Relaxed surfaces of CoOsNb2Sn2 (I-42d)

Miller indices refer to the conventional cell with roughly a = 6.1 Å, c = 12.1 Å. A slab's termination, or an adsorbate's site, needn't be the most stable one. Unless it was free, the lattice is the bulk crystal's, which may come from another functional.

A (101) slab (8 Co, 16 Nb, 8 Os and 16 Sn atoms), relaxed in PBEsol:
48
Lattice="6.074 0 0 0 13.4843 0 0 0 25.6258" pbc="T T F"
Sn 0.658 11.897 7.787
Co 0.053 9.548 8.236
Co 3.226 2.83 8.425
Sn 1.485 7.502 8.35
Sn 4.667 0.656 8.546
Nb 4.599 7.59 8.763
Nb 1.673 0.841 8.909
Nb 3.07 5.365 9.105
Os 2.878 12.201 9.329
Os 5.899 5.477 9.395
Nb 1.395 10.051 10.084
Sn 4.504 10.21 10.097
Sn 1.406 3.41 10.175
Nb 4.503 3.253 10.255
Os 3.004 8.019 10.68
Os 0.004 1.261 10.824
Nb 1.398 6.089 11.383
Nb 4.49 12.779 11.414
Sn 4.49 5.991 11.648
Sn 1.478 12.662 11.574
Co 2.992 3.99 12.116
Co 5.987 10.737 12.116
Sn 1.415 8.765 12.744
Nb 4.538 8.761 12.761
Nb 1.501 1.938 12.865
Sn 4.452 1.935 12.882
Co 6.029 6.709 13.51
Co 2.95 13.446 13.51
Sn 1.453 4.708 13.977
Sn 4.515 11.521 14.052
Nb 4.435 4.61 14.243
Nb 1.453 11.405 14.211
Os 3.041 9.438 14.802
Os 6.041 2.68 14.946
Nb 1.466 7.446 15.371
Sn 1.467 0.489 15.529
Nb 4.432 0.649 15.542
Sn 4.443 7.289 15.451
Os 2.862 5.223 16.23
Os 5.915 11.983 16.297
Nb 0.033 5.335 16.521
Nb 4.71 9.858 16.717
Nb 1.562 3.109 16.863
Sn 1.63 10.043 17.08
Co 0.189 7.87 17.201
Sn 4.522 3.197 17.276
Co 3.09 1.151 17.39
Sn 3.695 12.286 17.839

A (101) slab (4 Co, 8 Nb, 4 Os and 8 Sn atoms), relaxed in PBEsol with the first 9 atoms held:
24
Lattice="6.074 0 0 -3.037 6.7422 0 0 0 24.948" pbc="T T F"
Os 0 1.319 10.779
Sn -1.519 5.992 11.539
Nb 1.519 6.02 11.484
Co 3.037 4.006 12.135
Nb 1.548 1.979 12.813
Sn 4.464 1.979 12.813
Co 0 6.693 13.491
Nb -1.519 4.679 14.142
Sn 1.519 4.707 14.087
Sn -1.21 4.212 7.23
Nb 1.644 4.678 7.623
Co 3.001 2.802 8.231
Sn 4.625 0.765 8.523
Nb 1.576 0.729 8.833
Os -0.005 5.406 9.34
Nb 4.481 3.364 10.138
Sn 1.539 3.379 10.209
Os 0.038 2.639 14.857
Sn 1.587 0.534 15.492
Nb 4.545 0.626 15.467
Os 3.05 5.272 16.203
Nb 1.706 3.184 16.708
Sn -1.333 3.313 17.084
Co 3.153 1.322 17.298

A (112) slab (6 Co, 12 Nb, 6 Os and 12 Sn atoms), relaxed in PBEsol with the first 12 atoms held:
36
Lattice="7.3946 0 0 0 8.59 0 0 0 23.5904" pbc="T T F"
Nb 2.46 0.021 10.92
Nb 6.157 2.127 10.92
Nb 2.484 4.274 10.886
Nb 6.182 6.463 10.886
Co 0 0 11.777
Co 3.697 2.147 11.777
Os 0 4.295 11.777
Os 3.697 6.442 11.777
Sn 4.96 0.065 12.599
Sn 1.263 2.083 12.599
Sn 4.885 4.23 12.704
Sn 1.187 6.507 12.704
Nb 1.297 2.211 7.548
Nb 4.994 8.527 7.548
Nb 4.914 4.329 7.575
Nb 1.216 6.408 7.575
Os 6.181 2.155 8.156
Co 2.483 4.309 8.249
Co 6.181 6.429 8.249
Os 2.483 8.582 8.156
Sn 0.029 4.34 9.128
Sn 3.726 6.397 9.128
Sn 3.693 2.185 9.21
Sn 7.39 8.552 9.21
Nb 3.676 2.16 14.388
Nb 0.001 4.297 14.42
Nb 3.698 6.441 14.42
Nb 7.373 8.578 14.388
Co 4.905 4.308 15.211
Co 1.207 6.429 15.211
Os 4.932 0.006 15.306
Os 1.235 2.142 15.306
Sn 6.088 2.252 16.043
Sn 2.494 4.375 15.974
Sn 6.191 6.363 15.974
Sn 2.391 8.485 16.043

A (001) slab (4 Co, 8 Nb, 4 Os and 8 Sn atoms), relaxed in PBEsol with the first 10 atoms held:
24
Lattice="6.074 0 0 0 6.074 0 0 0 26.8188" pbc="T T F"
Nb 4.556 1.548 11.905
Sn 1.519 1.61 11.905
Nb 1.519 4.526 11.905
Sn 4.556 4.464 11.905
Os 0 0 13.409
Co 3.037 3.037 13.409
Nb 1.548 1.519 14.914
Sn 4.464 1.519 14.914
Sn 1.61 4.556 14.914
Nb 4.526 4.556 14.914
Co 0 0 7.748
Sn 4.423 1.705 8.771
Sn 1.651 4.369 8.771
Nb 1.301 1.418 9.028
Nb 4.773 4.656 9.028
Os 3.037 0 10.348
Co 0 3.037 10.36
Co 3.037 0 16.469
Os 0 3.037 16.472
Nb 4.344 1.629 17.814
Nb 1.73 4.445 17.814
Sn 1.348 1.301 18.04
Sn 4.726 4.773 18.04
Os 3.037 3.037 19.263

A (110) slab (6 Co, 12 Nb, 6 Os and 12 Sn atoms), relaxed in PBEsol:
36
Lattice="7.3946 0 0 -2.4053 6.9925 0 0 0 25.6471" pbc="T T F"
Sn 6.225 1.03 7.309
Sn 1.294 4.214 7.355
Os 1.332 6.958 7.507
Nb -1.078 6.02 7.615
Nb 3.738 2.642 7.682
Co 6.155 3.573 7.657
Os 7.373 0.02 9.509
Nb 0.005 2.695 9.578
Co 2.499 3.463 9.562
Nb 2.419 6.128 9.598
Sn 2.473 0.927 9.714
Sn 4.862 4.368 9.668
Sn 1.314 4.414 11.683
Sn 6.14 0.806 11.787
Nb 3.727 2.576 11.764
Os -1.194 3.488 11.77
Nb -1.175 6.129 11.772
Co 1.292 6.979 11.754
Sn 2.443 0.806 13.86
Nb 0.03 2.576 13.883
Os 2.504 3.488 13.877
Nb 2.522 6.129 13.875
Co 4.989 6.979 13.894
Sn 5.011 4.414 13.964
Sn 6.17 0.927 15.934
Sn 1.164 4.368 15.979
Nb -1.278 6.128 16.049
Os 3.676 0.02 16.138
Nb 3.702 2.695 16.069
Co 6.196 3.463 16.085
Nb 0.041 2.642 17.965
Co 2.457 3.573 17.99
Nb 2.619 6.02 18.032
Os -2.365 6.958 18.14
Sn 2.527 1.03 18.338
Sn 4.991 4.214 18.293

A (100) slab (8 Co, 16 Nb, 8 Os and 16 Sn atoms), relaxed in PBEsol:
48
Lattice="6.074 0 0 0 12.0388 0 0 0 26.9281" pbc="T T F"
Os 3.077 8.938 7.589
Co 3.012 3.115 7.725
Sn 4.703 1.366 8.721
Sn 1.306 10.659 8.748
Sn 1.327 4.797 8.817
Sn 4.819 7.263 8.842
Nb 1.661 1.707 8.999
Nb 4.437 10.279 9.048
Nb 4.273 4.398 9.122
Nb 1.779 7.677 9.137
Os 6.072 3.027 10.398
Co 3.06 6.033 10.443
Co 0.002 9.003 10.373
Os 3.015 12.034 10.354
Sn 1.5 7.519 11.939
Nb 4.556 7.527 11.888
Nb 1.503 10.533 11.889
Sn 1.508 1.493 12.043
Nb 4.553 1.494 11.954
Nb 1.53 4.51 11.954
Sn 4.464 4.498 12.028
Sn 4.657 10.555 11.952
Co 6.055 0.023 13.437
Co 3.018 2.987 13.491
Os 0.007 5.998 13.478
Os 3.044 9.051 13.451
Sn 4.545 1.516 14.885
Sn 1.427 10.55 14.9
Nb 1.516 1.515 14.974
Sn 1.62 4.494 14.976
Nb 4.54 4.516 15.039
Nb 1.519 7.522 15.04
Sn 4.537 7.53 14.989
Nb 4.567 10.539 14.975
Co 0.023 9.015 16.485
Os 3.035 12.021 16.531
Os 6.052 3.014 16.574
Co 3.039 6.045 16.555
Nb 4.816 7.372 17.792
Nb 1.236 10.65 17.806
Nb 4.698 1.303 17.929
Nb 1.4 4.77 17.88
Sn 1.782 7.786 18.087
Sn 4.364 10.252 18.111
Sn 1.666 1.644 18.207
Sn 4.343 4.389 18.18
Co 6.049 11.934 19.204
Os 0.04 6.11 19.339

A (102) slab (10 Co, 20 Nb, 10 Os and 20 Sn atoms), relaxed in PBEsol:
60
Lattice="6.074 0 0 0 17.1029 0 0 0 23.4601" pbc="T T F"
Sn 4.746 0.007 7.301
Sn 4.546 4.434 7.302
Sn 4.651 12.701 7.345
Sn 4.45 8.538 7.404
Os 3.06 2.127 7.479
Os 3.062 14.948 7.477
Nb 1.576 4.329 7.577
Nb 1.554 8.539 7.579
Co 2.991 10.702 7.642
Nb 1.575 0.003 7.679
Co 2.939 6.433 7.656
Nb 1.577 12.785 7.652
Os 6.047 4.253 9.539
Os 6.062 8.549 9.545
Co 0.042 12.824 9.522
Nb 4.519 14.949 9.519
Co 0.049 17.084 9.546
Nb 4.484 2.092 9.563
Nb 4.456 6.408 9.603
Sn 1.467 10.72 9.642
Nb 4.51 10.72 9.554
Sn 1.411 14.937 9.621
Sn 1.486 2.096 9.678
Sn 1.521 6.409 9.72
Sn 4.587 0.037 11.654
Co 3.029 2.109 11.689
Nb 1.509 4.256 11.73
Sn 4.452 4.256 11.73
Nb 1.55 12.808 11.73
Sn 4.71 12.808 11.73
Os 3.066 14.937 11.693
Nb 1.538 17.089 11.688
Co 3.029 6.404 11.771
Nb 1.538 8.527 11.772
Sn 4.587 8.476 11.806
Os 3.066 10.678 11.768
Sn 1.521 2.104 13.741
Sn 1.486 6.417 13.782
Sn 1.411 10.679 13.84
Sn 1.467 14.896 13.818
Nb 4.456 2.104 13.857
Os 6.047 4.26 13.921
Nb 4.484 6.42 13.897
Co 0.049 8.531 13.915
Nb 4.519 10.666 13.941
Co 0.042 12.792 13.938
Nb 4.51 14.896 13.906
Os 6.062 17.067 13.916
Co 2.939 2.08 15.804
Nb 1.575 8.51 15.781
Nb 1.577 12.83 15.809
Co 2.991 14.914 15.818
Nb 1.576 4.184 15.883
Nb 1.554 17.077 15.882
Os 3.06 6.386 15.981
Os 3.062 10.668 15.983
Sn 4.651 12.915 16.115
Sn 4.45 17.078 16.056
Sn 4.546 4.078 16.158
Sn 4.746 8.506 16.159

A (111) slab (12 Co, 24 Nb, 12 Os and 24 Sn atoms), relaxed in PBEsol with the first 28 atoms held:
72
Lattice="8.59 0 0 -4.295 12.782 0 0 0 27.0379" pbc="T T F"
Sn 4.23 10.665 11.435
Nb 2.168 4.245 11.516
Nb 6.422 4.259 11.477
Sn 0.065 10.621 11.557
Os 0 5.669 12.002
Co 4.295 5.669 12.002
Sn 2.212 7.109 12.447
Nb 0.021 0.703 12.488
Nb 4.274 0.689 12.527
Sn -2.212 7.065 12.569
Co 2.147 2.113 13.013
Os 6.442 2.113 13.013
Sn 4.23 3.552 13.458
Nb -2.127 9.914 13.539
Nb 2.127 9.928 13.499
Sn 0.065 3.509 13.58
Co 0 11.339 14.025
Os 4.295 11.339 14.025
Nb -0.021 6.358 14.55
Nb 4.316 6.372 14.511
Sn -2.083 12.778 14.469
Sn 2.083 12.734 14.591
Co -2.147 7.783 15.036
Os 2.147 7.783 15.036
Nb 2.127 2.816 15.522
Sn -0.065 9.222 15.481
Nb 6.463 2.802 15.561
Sn 4.36 9.178 15.603
Sn -0.101 11.137 7.65
Os 4.009 7.193 8.165
Sn 2.043 8.967 8.228
Co 0.201 7.23 8.263
Sn -2.119 8.312 8.352
Nb 4.27 2.179 8.59
Nb -0.044 2.124 8.705
Os 2.088 3.612 9.03
Co 6.394 3.293 9.071
Sn -0.398 4.962 9.224
Sn 4.567 4.923 9.427
Nb 2.073 6.276 9.47
Nb -2.294 11.431 9.523
Nb 2.209 11.398 9.596
Os -0.05 12.713 9.811
Co -0.009 0.05 9.994
Sn 6.432 1.341 10.517
Nb -0.023 7.884 10.5
Nb 4.298 7.866 10.474
Sn 2.118 1.405 10.573
Os -2.152 9.281 10.901
Co 2.141 9.262 10.9
Co -0.006 4.225 16.111
Os 4.271 4.176 16.126
Sn 6.465 5.642 16.407
Sn 2.068 5.64 16.468
Nb 0.011 12.068 16.569
Nb 4.324 12.079 16.591
Co 6.483 0.599 17.004
Os 2.18 0.793 17.161
Nb -2.178 8.383 17.501
Nb 2.208 8.381 17.581
Sn -0.215 2.088 17.726
Sn 4.628 1.987 17.849
Co 4.322 9.814 17.997
Os 0.031 9.805 18.082
Nb 2.253 3.329 18.207
Sn 2.226 11.236 18.343
Nb -0.094 5.006 18.405
Sn -2.183 11.198 18.425
Nb 4.255 5.034 18.489
Co 1.997 6.065 18.949
Os 6.419 6.369 19.01
Sn 0.118 7.67 19.608

A (103) slab (16 Co, 32 Nb, 16 Os and 32 Sn atoms), relaxed in PBEsol:
96
Lattice="6.074 0 0 0 21.8398 0 0 0 28.1728" pbc="T T F"
Sn 1.812 10.238 7.177
Nb 4.619 9.731 7.639
Co 3.114 0.98 8.019
Sn 4.788 2.908 8.086
Co 5.944 11.628 8.058
Sn 1.621 13.629 8.061
Nb 1.648 2.786 8.508
Nb 4.529 13.655 8.468
Os 3.039 4.946 8.696
Os 6.036 15.76 8.661
Sn 4.705 7.091 8.925
Sn 1.63 17.922 8.913
Nb 1.539 7.059 9.212
Nb 4.545 17.835 9.238
Os 2.972 9.171 9.416
Os 6.008 19.952 9.412
Sn 1.447 0.266 9.794
Nb 4.543 0.437 9.885
Nb 1.4 11.296 9.987
Sn 4.432 11.296 10.079
Co 0.051 2.424 10.281
Co 2.987 13.349 10.319
Nb 4.5 4.553 10.681
Nb 1.42 15.385 10.684
Sn 1.39 4.555 10.8
Sn 4.404 15.383 10.814
Co 0.011 6.664 11.094
Co 3.038 17.513 11.068
Nb 1.417 19.575 11.476
Nb 4.535 8.683 11.637
Sn 4.489 19.577 11.59
Sn 1.523 8.681 11.673
Os 3.014 21.742 11.906
Os 6.044 10.791 12.092
Nb 1.513 1.999 12.397
Sn 4.655 2.005 12.389
Sn 1.599 12.903 12.48
Nb 4.523 12.916 12.535
Os 3.055 4.099 12.817
Os 6.063 15.002 12.852
Sn 1.531 17.162 13.141
Sn 4.589 6.255 13.201
Nb 4.574 17.132 13.214
Nb 1.554 6.225 13.259
Co 6.063 19.191 13.58
Co 3.057 8.282 13.688
Sn 1.393 21.303 13.994
Nb 4.567 21.323 14.007
Nb 1.53 10.38 14.166
Sn 4.43 10.4 14.179
Co 0.02 1.582 14.485
Co 3.026 12.513 14.593
Nb 4.591 3.639 14.914
Sn 1.552 3.608 14.972
Sn 4.568 14.541 15.032
Nb 1.537 14.571 14.959
Os 3.026 16.701 15.321
Os 0.018 5.765 15.355
Nb 1.486 18.788 15.638
Sn 4.636 18.801 15.692
Sn 1.618 7.859 15.784
Nb 4.55 7.864 15.776
Os 3.007 20.912 16.081
Os 6.051 9.961 16.267
Nb 1.498 1.181 16.536
Sn 4.56 1.182 16.5
Sn 1.452 12.127 16.583
Nb 4.454 12.128 16.697
Co 3.048 3.2 17.079
Co 0.001 14.19 17.105
Sn 4.427 5.308 17.372
Sn 1.367 16.321 17.359
Nb 1.463 5.31 17.492
Nb 4.457 16.318 17.489
Co 3.088 7.439 17.891
Co 6.024 18.355 17.854
Sn 1.395 20.407 18.094
Nb 4.437 20.407 18.186
Nb 1.506 9.426 18.288
Sn 4.484 9.598 18.379
Os 6.009 0.693 18.757
Os 2.971 11.752 18.761
Nb 1.508 13.868 18.935
Nb 4.576 2.805 18.961
Sn 1.668 2.773 19.248
Sn 4.667 13.781 19.26
Os 0.002 4.918 19.477
Os 2.999 15.943 19.512
Nb 4.685 7.078 19.665
Nb 1.492 18.048 19.705
Sn 1.751 6.956 20.087
Sn 4.658 18.075 20.112
Co 2.907 20.075 20.114
Co 0.077 8.884 20.154
Nb 1.582 0.133 20.534
Sn 4.849 21.465 20.996

A (213) slab (10 Co, 20 Nb, 10 Os and 20 Sn atoms), relaxed in PBEsol with the first 21 atoms held:
60
Lattice="7.3946 0 0 2.4947 13.3509 0 0 0 25.7682" pbc="T T F"
Os 6.192 11.278 11.067
Nb 6.157 2.277 11.359
Sn 7.379 8.901 11.382
Co 0 0 11.63
Nb 2.484 4.358 11.889
Sn 3.682 11.098 11.979
Co 3.697 2.073 12.192
Sn 7.455 13.198 12.439
Nb 6.182 6.471 12.462
Os 7.395 4.145 12.754
Sn 1.263 1.795 12.968
Nb 2.46 8.535 13.058
Os 3.697 6.218 13.317
Sn 4.885 3.84 13.632
Nb 6.157 10.567 13.609
Co 7.395 8.29 13.879
Nb 2.484 12.648 14.138
Sn 1.187 6.038 14.228
Co 3.697 10.363 14.442
Nb 3.687 1.411 14.712
Sn 4.96 8.138 14.689
Sn 6.181 7.919 7.529
Nb 4.997 1.112 7.653
Sn 8.764 9.742 7.897
Co 8.602 12.236 7.969
Nb 1.34 3.287 8.137
Os 2.573 0.949 8.291
Sn 6.118 11.811 8.394
Nb 4.987 5.361 8.599
Os 6.206 3.054 8.728
Sn 7.446 0.669 9.142
Nb 8.611 7.21 9.212
Co 2.475 5.047 9.352
Sn 3.733 2.861 9.75
Nb 4.973 9.357 9.787
Co 6.184 7.082 9.951
Sn 7.426 4.855 10.233
Os 2.463 9.198 10.337
Nb 8.654 11.611 10.259
Sn 3.728 6.842 10.728
Nb 2.495 0.278 10.796
Sn 8.644 10.042 15.144
Os 7.467 12.431 15.084
Nb 7.334 3.438 15.31
Os 1.114 1.121 15.663
Sn 4.954 12.187 15.709
Nb 3.73 5.627 15.895
Co 4.881 3.323 16.083
Nb 7.408 7.664 16.434
Sn 5.924 1.159 16.688
Sn 2.454 3.182 16.732
Co 1.217 5.409 16.651
Nb 3.705 9.6 16.845
Nb 2.484 12.158 16.979
Os 4.945 7.395 17.292
Sn 6.238 5.073 17.372
Nb 7.231 11.615 17.44
Os 8.725 9.632 17.787
Sn 2.357 7.149 18.095
Co 4.554 11.32 18.064

A (211) slab (8 Co, 16 Nb, 8 Os and 16 Sn atoms), relaxed in PBEsol with the first 20 atoms held:
48
Lattice="7.3946 0 0 -0.0894 11.334 0 0 0 25.4849" pbc="T T F"
Nb 2.44 5.648 10.741
Sn 6.118 11.266 10.768
Os 3.697 0.814 11.059
Sn 4.915 7.265 11.311
Nb 1.213 1.63 11.416
Os 2.405 8.099 11.722
Sn 3.637 3.314 12.013
Nb 7.315 8.931 12.04
Co 1.203 4.049 12.384
Nb 6.137 4.85 12.69
Sn 2.345 10.549 12.795
Co 0 0 13.047
Nb 4.934 0.785 13.391
Sn 1.218 6.402 13.418
Os 6.103 7.285 13.709
Sn 0.015 2.402 13.96
Nb 3.618 8.101 14.066
Os 4.9 3.235 14.371
Nb 2.415 4.068 14.69
Sn 6.043 9.785 14.663
Sn 3.9 5.247 7.888
Co 2.326 9.658 7.943
Sn 2.803 0.696 8.284
Nb 0.162 10.406 8.372
Os 1.282 5.413 8.51
Nb 6.193 6.438 8.925
Os 0.173 1.549 9.083
Nb 2.359 3.215 9.292
Sn 1.217 7.953 9.341
Nb 5.009 2.312 9.368
Co 6.179 8.882 9.73
Nb 3.638 9.705 10.055
Sn 7.199 4.009 10.207
Co 4.855 4.85 10.313
Co 3.626 10.522 15.076
Nb 1.128 11.267 15.375
Sn 4.722 5.775 15.451
Co 2.322 6.497 15.633
Nb 7.336 7.277 16.001
Sn 3.712 1.573 16.131
Os 1.15 2.429 16.384
Nb 6.22 3.516 16.547
Sn 2.359 8.763 16.76
Os 7.23 9.768 17.02
Nb 4.662 10.29 17.108
Sn 1.292 4.959 17.279
Co 6.272 5.675 17.491
Sn 6.754 0.93 17.715

A (114) slab (10 Co, 20 Nb, 10 Os and 20 Sn atoms), relaxed in PBEsol with the first 24 atoms held:
60
Lattice="8.59 0 0 4.295 10.4891 0 0 0 25.9459" pbc="T T F"
Sn 6.507 0.854 11.087
Os 2.147 3.423 11.124
Co 6.442 3.423 11.124
Nb 6.463 6.028 11.136
Nb 10.717 6.062 11.112
Sn 2.083 0.748 11.162
Sn 8.525 4.34 12.32
Nb 4.316 9.548 12.345
Sn 4.36 4.233 12.394
Os 4.295 6.909 12.357
Co 8.59 6.909 12.357
Nb 8.569 9.514 12.369
Nb 2.168 2.511 13.601
Nb 6.422 2.545 13.577
Sn 10.673 7.719 13.626
Sn 6.507 7.825 13.552
Co 6.442 10.395 13.589
Os 10.737 10.395 13.589
Sn 4.23 0.822 14.784
Co 4.295 3.391 14.822
Os 8.59 3.391 14.822
Nb 4.274 5.997 14.834
Nb 8.611 6.031 14.81
Sn 8.655 0.716 14.859
Sn 8.572 0.709 7.414
Sn 3.111 1.265 7.482
Os 8.652 3.391 7.545
Co 4.276 3.496 7.628
Nb 4.263 6.047 7.604
Nb 8.65 6.075 7.596
Os 6.438 6.91 8.6
Co 10.75 6.938 8.641
Sn 6.441 4.233 8.665
Sn 2.181 4.366 8.658
Nb 10.815 9.49 8.725
Nb 6.338 9.471 8.816
Os 8.578 10.486 9.665
Nb 4.339 2.634 9.913
Nb 8.579 2.563 9.869
Sn 4.223 7.787 9.892
Sn 8.651 7.792 9.924
Co 4.262 10.335 9.865
Sn 2.179 4.298 15.927
Sn 6.463 4.217 15.976
Co 10.782 6.856 16.101
Nb 6.404 9.53 16.079
Nb 10.731 9.526 16.076
Os 6.331 6.896 16.164
Nb 4.277 2.495 17.203
Co 8.59 0.078 17.263
Nb 8.652 2.593 17.328
Sn 8.567 7.756 17.278
Os 8.596 10.394 17.337
Sn 4.232 8.068 17.5
Nb 4.496 5.301 17.591
Co 6.117 3.436 18.341
Nb 10.697 6.135 18.265
Sn 6.51 0.924 18.389
Sn 2.067 0.84 18.476
Os 2.368 3.555 18.465
